Relaxed structures: P63/m Sr3GaN3(10-11) on P42/mnm SnO2(110)

1 cell of Sr3GaN3(10-11) on 3 of SnO2(110), with [1-210] along [1-11]; the film is strained by +3.6% and −2.6% in the plane and −0.2% along its normal. The learned potential PET-MAD placed the film on the substrate, for up to three pairs of terminations. DFT then relaxed up to 6 Å on each side of the interface, with the rest of the substrate held and the rest of the film rigid, and the same atoms of each slab alone.

The interface (12 Ga, 36 N, 72 O, 36 Sn and 36 Sr atoms), relaxed in r2SCAN+rVV10:
192
Lattice="3.2048 6.7203 0 -6.4097 6.7203 0 0 0 60.48" pbc="T T F"
O -0.001 0 7.75
O -3.206 6.721 7.75
O -0.001 6.721 7.75
O -1.602 2.111 8.923
O -1.603 4.6 8.92
O 1.602 4.6 8.92
Sn -4.808 6.716 8.915
Sn -1.603 6.716 8.915
Sn 1.602 6.716 8.915
O -4.807 8.831 8.923
O -1.602 8.831 8.923
O -1.603 11.32 8.92
Sn -0.001 3.356 9.186
Sn -3.206 10.076 9.186
Sn -0.001 10.076 9.186
O -3.203 6.716 10.363
O 0.001 6.716 10.363
O -3.203 13.437 10.363
O 0 3.359 11.179
O -3.205 10.08 11.179
O 0 10.08 11.179
Sn -3.205 6.718 12.409
Sn 0 6.718 12.409
Sn -3.205 13.438 12.409
Sn -1.603 3.358 12.499
Sn 1.602 3.358 12.499
O -4.807 5.403 12.457
O -1.603 5.403 12.457
O 1.602 5.403 12.457
O -4.807 8.033 12.456
O -1.602 8.033 12.456
O 1.603 8.033 12.456
Sn -1.603 10.078 12.499
O -3.205 3.36 13.755
O 0 3.36 13.755
O -3.205 10.08 13.755
O 0 0 14.503
O -3.205 6.72 14.503
O 0 6.72 14.503
O -1.602 2.054 15.809
Sn -3.205 3.36 15.809
Sn 0 3.36 15.809
O -1.602 4.666 15.809
O 1.602 4.666 15.809
Sn -4.807 6.72 15.809
Sn -1.602 6.72 15.809
Sn 1.602 6.72 15.809
O -4.807 8.774 15.809
O -1.602 8.774 15.809
Sn -3.205 10.08 15.809
O -1.602 11.386 15.809
O 0 0 17.115
O -3.205 6.72 17.115
O 0 6.72 17.115
O -3.205 3.36 17.863
O 0 3.36 17.863
O -3.205 10.08 17.863
Sn 0 0 19.169
Sn -1.602 3.36 19.169
Sn 1.602 3.36 19.169
O -4.807 5.414 19.169
O -1.602 5.414 19.169
O 1.602 5.414 19.169
Sn -3.205 6.72 19.169
Sn 0 6.72 19.169
O -4.807 8.026 19.169
O -1.602 8.026 19.169
O 1.602 8.026 19.169
Sn -1.602 10.08 19.169
O -3.205 3.36 20.476
O 0 3.36 20.476
O -3.205 10.08 20.476
O 0 0 21.223
O -3.205 6.72 21.223
O 0 6.72 21.223
O -1.618 2.061 22.53
Sn -0.007 3.353 22.512
O -1.609 4.676 22.549
Sn -1.597 6.728 22.462
O -4.8 8.786 22.537
O -1.603 8.775 22.524
Sn -3.201 10.09 22.528
Sn -0.005 10.083 22.526
O -1.595 11.387 22.543
O 1.593 4.665 22.563
Sn -4.856 6.727 22.562
Sn 1.646 6.723 22.582
O -3.182 6.75 23.803
O 0.002 0.024 23.885
O -0.023 6.738 23.851
O -0.043 3.389 24.555
O -3.187 10.03 24.593
O -0.026 10.033 24.596
Sn 1.581 3.434 25.817
Sn 0.013 6.743 25.848
Sn -3.233 6.78 25.77
Sn -1.65 3.308 25.894
O -4.769 5.457 25.948
Sn -1.619 10.106 25.996
O -1.643 5.486 26.141
O 1.601 5.472 26.051
O -1.614 8.019 26.082
O -4.793 8.053 26.168
O 1.603 7.971 26.257
Sn -3.155 13.321 26.653
O -0.062 3.497 27.121
O -3.223 3.414 27.244
O -3.281 10.199 27.221
N -5.86 6.541 28.66
Sr -5.206 8.996 28.685
Sr -1.733 4.519 28.93
Sr -2.485 10.685 29.586
Ga -4.147 6.568 29.806
N -0.145 6.13 29.921
N -3.446 8.243 30.175
Sr 1.92 7.274 30.528
N -0.319 3.014 30.576
Ga 0.638 4.646 30.713
N -3.643 5.028 30.706
Sr -1.653 7.2 31.547
N -4.098 11.518 31.608
Sr -4.675 9.119 32.248
Sr -2.142 3.546 32.429
Sr -5.148 5.583 32.984
N 0.584 7.864 32.973
N -3.318 7.5 33.745
Sr 0.801 5.409 33.918
Ga -1.032 1.292 34.021
N -0.091 2.941 34.114
N -3.59 4.373 34.619
Ga -2.649 6.021 34.712
Sr -1.277 8.623 34.817
N 2.829 6.529 35.016
Sr -4.956 8.438 35.7
N -1.06 6.176 35.786
Sr -1.533 3.779 36.289
Sr -2.191 11.62 36.602
N -2.664 9.221 37.102
Sr 1.23 6.96 37.189
N -0.145 2.147 37.871
Sr -2.449 6.772 38.074
Ga -1.077 9.375 38.176
N -3.341 4.304 38.27
N -3.636 12.456 38.775
Ga -5.9 7.384 38.868
Sr -4.528 9.986 38.973
N -0.421 7.892 39.172
Sr -1.797 3.081 39.855
N -4.31 7.539 39.942
Sr -4.783 5.142 40.445
Sr 0.968 6.263 40.758
N 0.496 3.864 41.257
Sr -2.02 8.323 41.345
N -0.191 10.23 42.027
Sr -5.699 8.135 42.23
Ga -4.327 10.738 42.332
N -3.386 12.387 42.426
N -0.476 7.099 42.93
Ga 0.464 8.747 43.024
Sr -1.368 4.629 43.129
N -3.671 9.255 43.328
Sr -1.842 11.165 44.011
N -1.151 2.182 44.097
Sr 1.581 6.505 44.601
Sr -2.282 7.626 44.914
N -2.755 5.227 45.413
Sr 1.139 2.966 45.501
N -3.441 11.593 46.182
Sr -2.54 2.778 46.385
Ga -1.168 5.381 46.488
N -0.227 7.03 46.582
N -3.726 8.462 47.086
Ga -2.786 10.11 47.18
Sr -4.618 5.992 47.284
N -0.512 3.898 47.484
Sr 1.335 5.828 48.16
N -1.204 10.249 48.227
Sr -1.698 7.844 48.755
Sr 0.884 2.349 49.012
N -6.045 6.674 49.506
Sr -2.2 4.136 49.682
N -0.338 6.311 50.346
Ga -4.453 6.819 50.548
Sr -2.539 10.897 50.647
N -3.477 8.431 50.873
N -0.44 3.034 51.184
Ga 0.318 4.776 51.245
N -3.655 5.324 51.278
Sr 1.896 7.312 51.355
N 1.933 4.919 52.161
Sr -2.019 6.763 52.156
Sr -4.926 9.375 52.724

The strained slab of P63/m Sr3GaN3(10-11) alone (12 Ga, 36 N and 36 Sr atoms), relaxed in r2SCAN+rVV10:
84
Lattice="3.2048 6.7203 0 -6.4097 6.7203 0 0 0 38.4" pbc="T T F"
Sr -5.351 8.761 7.082
Sr -1.851 4.632 7.657
N -5.805 6.507 7.662
N -0.23 6.092 8.533
Sr -2.555 10.837 8.46
Ga -4.172 6.646 8.553
N -3.426 8.395 8.611
N -0.371 2.977 8.921
Ga 0.596 4.594 9.239
Sr 1.862 7.246 9.175
N -3.516 5.115 9.451
Sr -1.673 7.288 10.123
N 2.183 4.756 10.288
Sr -4.757 9.072 10.786
Sr -2.152 3.587 11.063
Sr -5.185 5.61 11.649
N 0.553 7.895 11.57
N -3.36 7.522 12.333
Sr 0.767 5.431 12.513
Ga -1.065 1.313 12.616
N -0.124 2.962 12.71
N -3.624 4.394 13.214
Ga -2.683 6.042 13.308
Sr -1.311 8.645 13.412
N 2.795 6.55 13.612
Sr -4.99 8.46 14.295
N -1.094 6.197 14.381
Sr -1.567 3.8 14.885
Sr -2.225 11.641 15.197
N -2.698 9.243 15.697
Sr 1.196 6.981 15.784
N -0.179 2.168 16.466
Sr -2.483 6.794 16.669
Ga -1.111 9.397 16.772
N -3.375 4.325 16.866
N 2.74 5.757 17.37
Ga -5.934 7.405 17.463
Sr -4.561 10.008 17.568
N -0.455 7.913 17.767
Sr -1.831 3.103 18.451
N -4.344 7.56 18.537
Sr -4.817 5.164 19.041
Sr 0.934 6.284 19.353
N 0.462 3.885 19.853
Sr -2.054 8.344 19.94
N -0.225 10.251 20.622
Sr 0.677 1.437 20.825
Ga -4.361 10.76 20.927
N -3.42 12.409 21.021
N -0.51 7.12 21.526
Ga 0.431 8.768 21.619
Sr -1.402 4.651 21.724
N -3.705 9.276 21.923
Sr -1.876 11.186 22.607
N -1.185 2.203 22.693
Sr 1.547 6.527 23.196
Sr -2.316 7.647 23.509
N -2.789 5.248 24.009
Sr 1.105 2.987 24.096
N -3.475 11.614 24.778
Sr -2.574 2.8 24.98
Ga -1.202 5.403 25.083
N -0.261 7.051 25.177
N -3.76 8.484 25.681
Ga -2.82 10.132 25.775
Sr -4.652 6.014 25.88
N -0.546 3.919 26.079
Sr 1.301 5.85 26.755
N -1.238 10.27 26.822
Sr -1.732 7.866 27.35
Sr 0.85 2.371 27.607
N -6.079 6.696 28.101
Sr -2.234 4.158 28.278
N -0.372 6.332 28.941
Ga -4.487 6.841 29.143
Sr -2.573 10.918 29.242
N -3.511 8.453 29.468
N -0.474 3.055 29.779
Ga 0.285 4.797 29.84
N -3.689 5.345 29.873
Sr 1.862 7.334 29.95
N 1.899 4.941 30.756
Sr -2.053 6.785 30.752
Sr -4.96 9.397 31.319
